Relaxed structures from a DFT study of interstitial C next to interstitial O in Si (Fd-3m)

They can include metastable forms, forms that only their symmetry keeps from distorting, and reference structures, such as a clean host or a free molecule. Many lattices were held, and may come from another functional. Learned potentials proposed many of the starting structures, and made any amorphous part.

A supercell with the defect (1 C, 1 O and 64 Si atoms), relaxed in r2SCAN:
66
Lattice="10.8884 0 0 0 0 10.8885 0 -10.8885 0" pbc="T T T"
Si 6.176 -10.186 0.728
Si 0.681 -10.144 0.741
Si 8.857 -7.458 0.652
Si 3.424 -7.436 0.729
Si 0.675 -4.806 0.72
Si 6.151 -4.754 0.652
Si 3.468 -2.04 0.742
Si 8.804 -2.046 0.72
Si 7.482 -6.128 2.026
Si 10.185 -3.425 2.03
Si 2.054 -0.667 2.042
Si 4.785 -8.827 2.053
Si 10.191 -8.804 2.056
Si 2.044 -6.141 2.064
Si 4.807 -3.42 2.056
Si 7.47 -0.678 2.064
Si 0.668 -2.054 3.345
Si 3.413 -10.198 3.392
Si 8.789 -10.173 3.364
Si 0.685 -7.491 3.412
Si 6.131 -7.479 3.423
Si 3.437 -4.822 3.364
Si 8.829 -4.781 3.401
Si 6.121 -2.037 3.412
Si 2.04 -3.481 4.622
Si 10.129 -0.682 4.622
Si 2.051 -8.846 4.746
Si 10.177 -6.171 4.745
Si 7.44 -3.433 4.746
Si 4.765 -0.671 4.745
Si 7.46 -8.853 4.794
Si 4.757 -6.151 4.794
Si 0.555 -10.205 5.944
Si 3.406 -2.166 5.943
Si 0.708 -4.832 6.026
Si 8.778 -2.014 6.027
Si 6.09 -10.216 6.159
Si 3.394 -7.52 6.16
Si 8.842 -7.51 6.156
Si 6.101 -4.769 6.155
Si 1.741 -0.981 6.992
Si 10.234 -3.377 7.221
Si 10.232 -8.886 7.486
Si 2.038 -6.125 7.485
Si 7.519 -6.091 7.499
Si 4.725 -3.378 7.485
Si 7.485 -0.684 7.486
Si 4.715 -8.896 7.553
O 0.528 -2.198 7.723
C 2.208 -0.514 8.619
Si 0.701 -7.508 8.842
Si 6.123 -7.487 8.85
Si 8.943 -4.667 8.81
Si 6.103 -2.021 8.842
Si 8.86 -10.226 8.852
Si 3.384 -4.75 8.851
Si 3.415 -10.195 9.092
Si 1.052 -1.671 9.332
Si 7.502 -8.84 10.201
Si 4.769 -6.109 10.201
Si 10.233 -6.109 10.171
Si 7.501 -3.377 10.172
Si 2.062 -8.762 10.297
Si 2.099 -3.457 10.345
Si 4.849 -0.66 10.297
Si 10.153 -0.624 10.343

A supercell with the defect (1 C, 1 O and 64 Si atoms), relaxed in HSE06:
66
Lattice="10.8884 0 0 0 0 10.8885 0 -10.8885 0" pbc="T T T"
Si 6.176 -10.186 0.728
Si 0.682 -10.142 0.739
Si 8.858 -7.457 0.652
Si 3.424 -7.436 0.728
Si 0.676 -4.806 0.721
Si 6.153 -4.753 0.652
Si 3.469 -2.04 0.739
Si 8.804 -2.046 0.721
Si 7.483 -6.128 2.026
Si 10.185 -3.425 2.03
Si 2.055 -0.667 2.039
Si 4.784 -8.827 2.052
Si 10.192 -8.802 2.055
Si 2.043 -6.142 2.064
Si 4.809 -3.419 2.055
Si 7.469 -0.678 2.065
Si 0.668 -2.054 3.344
Si 3.412 -10.199 3.391
Si 8.788 -10.171 3.362
Si 0.685 -7.49 3.413
Si 6.131 -7.48 3.423
Si 3.439 -4.822 3.361
Si 8.829 -4.781 3.403
Si 6.12 -2.037 3.413
Si 2.04 -3.483 4.619
Si 10.127 -0.682 4.619
Si 2.049 -8.848 4.746
Si 10.177 -6.17 4.747
Si 7.44 -3.433 4.746
Si 4.763 -0.673 4.746
Si 7.46 -8.853 4.793
Si 4.758 -6.151 4.793
Si 0.553 -10.209 5.943
Si 3.402 -2.169 5.943
Si 0.709 -4.831 6.026
Si 8.779 -2.012 6.026
Si 6.089 -10.216 6.158
Si 3.395 -7.521 6.158
Si 8.842 -7.51 6.156
Si 6.1 -4.769 6.156
Si 1.736 -0.985 6.998
Si 10.237 -3.373 7.222
Si 10.232 -8.886 7.485
Si 2.039 -6.125 7.484
Si 7.519 -6.091 7.499
Si 4.724 -3.378 7.485
Si 7.485 -0.682 7.484
Si 4.714 -8.896 7.553
O 0.525 -2.197 7.731
C 2.206 -0.515 8.621
Si 0.701 -7.507 8.841
Si 8.942 -4.668 8.81
Si 6.103 -2.021 8.841
Si 8.86 -10.225 8.853
Si 6.123 -7.487 8.85
Si 3.386 -4.751 8.852
Si 3.414 -10.197 9.092
Si 1.053 -1.669 9.337
Si 7.503 -8.84 10.201
Si 4.77 -6.108 10.201
Si 10.234 -6.108 10.171
Si 7.502 -3.376 10.171
Si 2.064 -8.762 10.295
Si 2.1 -3.457 10.346
Si 4.85 -0.659 10.295
Si 10.152 -0.622 10.346

A supercell with the defect (1 C, 1 O and 64 Si atoms), relaxed in PBEsol:
66
Lattice="10.8884 0 0 0 0 10.8885 0 -10.8885 0" pbc="T T T"
Si 6.177 -10.183 0.731
Si 0.684 -10.143 0.736
Si 8.857 -7.458 0.651
Si 3.427 -7.435 0.731
Si 0.667 -4.813 0.724
Si 6.152 -4.754 0.65
Si 8.797 -2.054 0.724
Si 3.468 -2.037 0.737
Si 7.481 -6.129 2.025
Si 10.182 -3.428 2.034
Si 2.055 -0.666 2.038
Si 4.787 -8.825 2.055
Si 10.193 -8.801 2.054
Si 2.042 -6.144 2.066
Si 4.81 -3.417 2.055
Si 7.467 -0.679 2.067
Si 0.669 -2.053 3.342
Si 3.413 -10.198 3.389
Si 8.788 -10.169 3.358
Si 0.687 -7.493 3.417
Si 6.133 -7.478 3.424
Si 3.441 -4.823 3.358
Si 8.827 -4.783 3.405
Si 6.119 -2.035 3.417
Si 2.04 -3.482 4.615
Si 10.128 -0.683 4.615
Si 2.057 -8.846 4.749
Si 10.173 -6.175 4.748
Si 7.436 -3.438 4.749
Si 4.765 -0.665 4.747
Si 7.461 -8.853 4.794
Si 4.757 -6.151 4.794
Si 0.549 -10.201 5.94
Si 3.41 -2.171 5.939
Si 0.711 -4.834 6.023
Si 8.776 -2.01 6.024
Si 6.091 -10.213 6.16
Si 3.397 -7.519 6.161
Si 8.84 -7.513 6.161
Si 6.097 -4.77 6.161
Si 1.734 -0.988 6.98
Si 10.229 -3.382 7.215
Si 10.232 -8.887 7.489
Si 2.038 -6.125 7.486
Si 7.521 -6.089 7.503
Si 4.723 -3.378 7.488
Si 7.484 -0.683 7.486
Si 4.723 -8.887 7.553
O 0.526 -2.198 7.727
C 2.215 -0.507 8.617
Si 0.7 -7.51 8.84
Si 6.126 -7.485 8.85
Si 8.946 -4.665 8.807
Si 6.101 -2.022 8.839
Si 8.858 -10.226 8.852
Si 3.384 -4.752 8.852
Si 3.429 -10.182 9.087
Si 1.054 -1.669 9.35
Si 7.502 -8.84 10.2
Si 4.769 -6.11 10.2
Si 10.231 -6.111 10.167
Si 7.499 -3.379 10.167
Si 2.064 -8.759 10.294
Si 4.852 -0.659 10.294
Si 2.1 -3.467 10.352
Si 10.143 -0.623 10.351

A supercell with the defect (1 C, 1 O and 64 Si atoms), relaxed in RPBE:
66
Lattice="10.8884 0 0 0 0 10.8885 0 -10.8885 0" pbc="T T T"
Si 6.179 -10.182 0.73
Si 0.683 -10.142 0.739
Si 8.857 -7.458 0.651
Si 3.428 -7.433 0.731
Si 0.669 -4.81 0.722
Si 6.152 -4.754 0.65
Si 8.8 -2.053 0.722
Si 3.469 -2.037 0.74
Si 7.481 -6.129 2.025
Si 10.183 -3.427 2.035
Si 2.054 -0.667 2.04
Si 4.786 -8.825 2.054
Si 10.192 -8.802 2.055
Si 2.042 -6.142 2.065
Si 4.809 -3.419 2.055
Si 7.469 -0.68 2.066
Si 0.669 -2.053 3.345
Si 3.413 -10.197 3.39
Si 8.788 -10.17 3.36
Si 0.686 -7.493 3.413
Si 6.132 -7.479 3.425
Si 3.44 -4.822 3.36
Si 8.827 -4.783 3.403
Si 6.119 -2.036 3.413
Si 2.039 -3.482 4.619
Si 10.128 -0.684 4.619
Si 2.055 -8.845 4.747
Si 10.173 -6.176 4.745
Si 7.434 -3.437 4.745
Si 4.767 -0.667 4.746
Si 7.461 -8.854 4.794
Si 4.757 -6.151 4.794
Si 0.551 -10.199 5.939
Si 3.413 -2.17 5.939
Si 0.709 -4.838 6.022
Si 8.772 -2.013 6.023
Si 6.092 -10.215 6.16
Si 3.396 -7.518 6.16
Si 8.841 -7.512 6.159
Si 6.098 -4.77 6.159
Si 1.741 -0.981 6.982
Si 10.218 -3.393 7.213
Si 10.233 -8.886 7.489
Si 2.037 -6.125 7.486
Si 7.519 -6.092 7.5
Si 4.724 -3.378 7.489
Si 7.485 -0.684 7.486
Si 4.723 -8.888 7.551
O 0.519 -2.204 7.727
C 2.217 -0.505 8.619
Si 0.701 -7.508 8.841
Si 6.126 -7.485 8.848
Si 8.94 -4.671 8.808
Si 6.102 -2.021 8.841
Si 8.86 -10.227 8.852
Si 3.384 -4.751 8.852
Si 3.432 -10.179 9.09
Si 1.056 -1.666 9.351
Si 7.503 -8.84 10.199
Si 4.77 -6.109 10.199
Si 10.231 -6.111 10.168
Si 7.5 -3.38 10.168
Si 2.064 -8.758 10.296
Si 4.853 -0.658 10.297
Si 2.102 -3.464 10.353
Si 10.145 -0.622 10.352
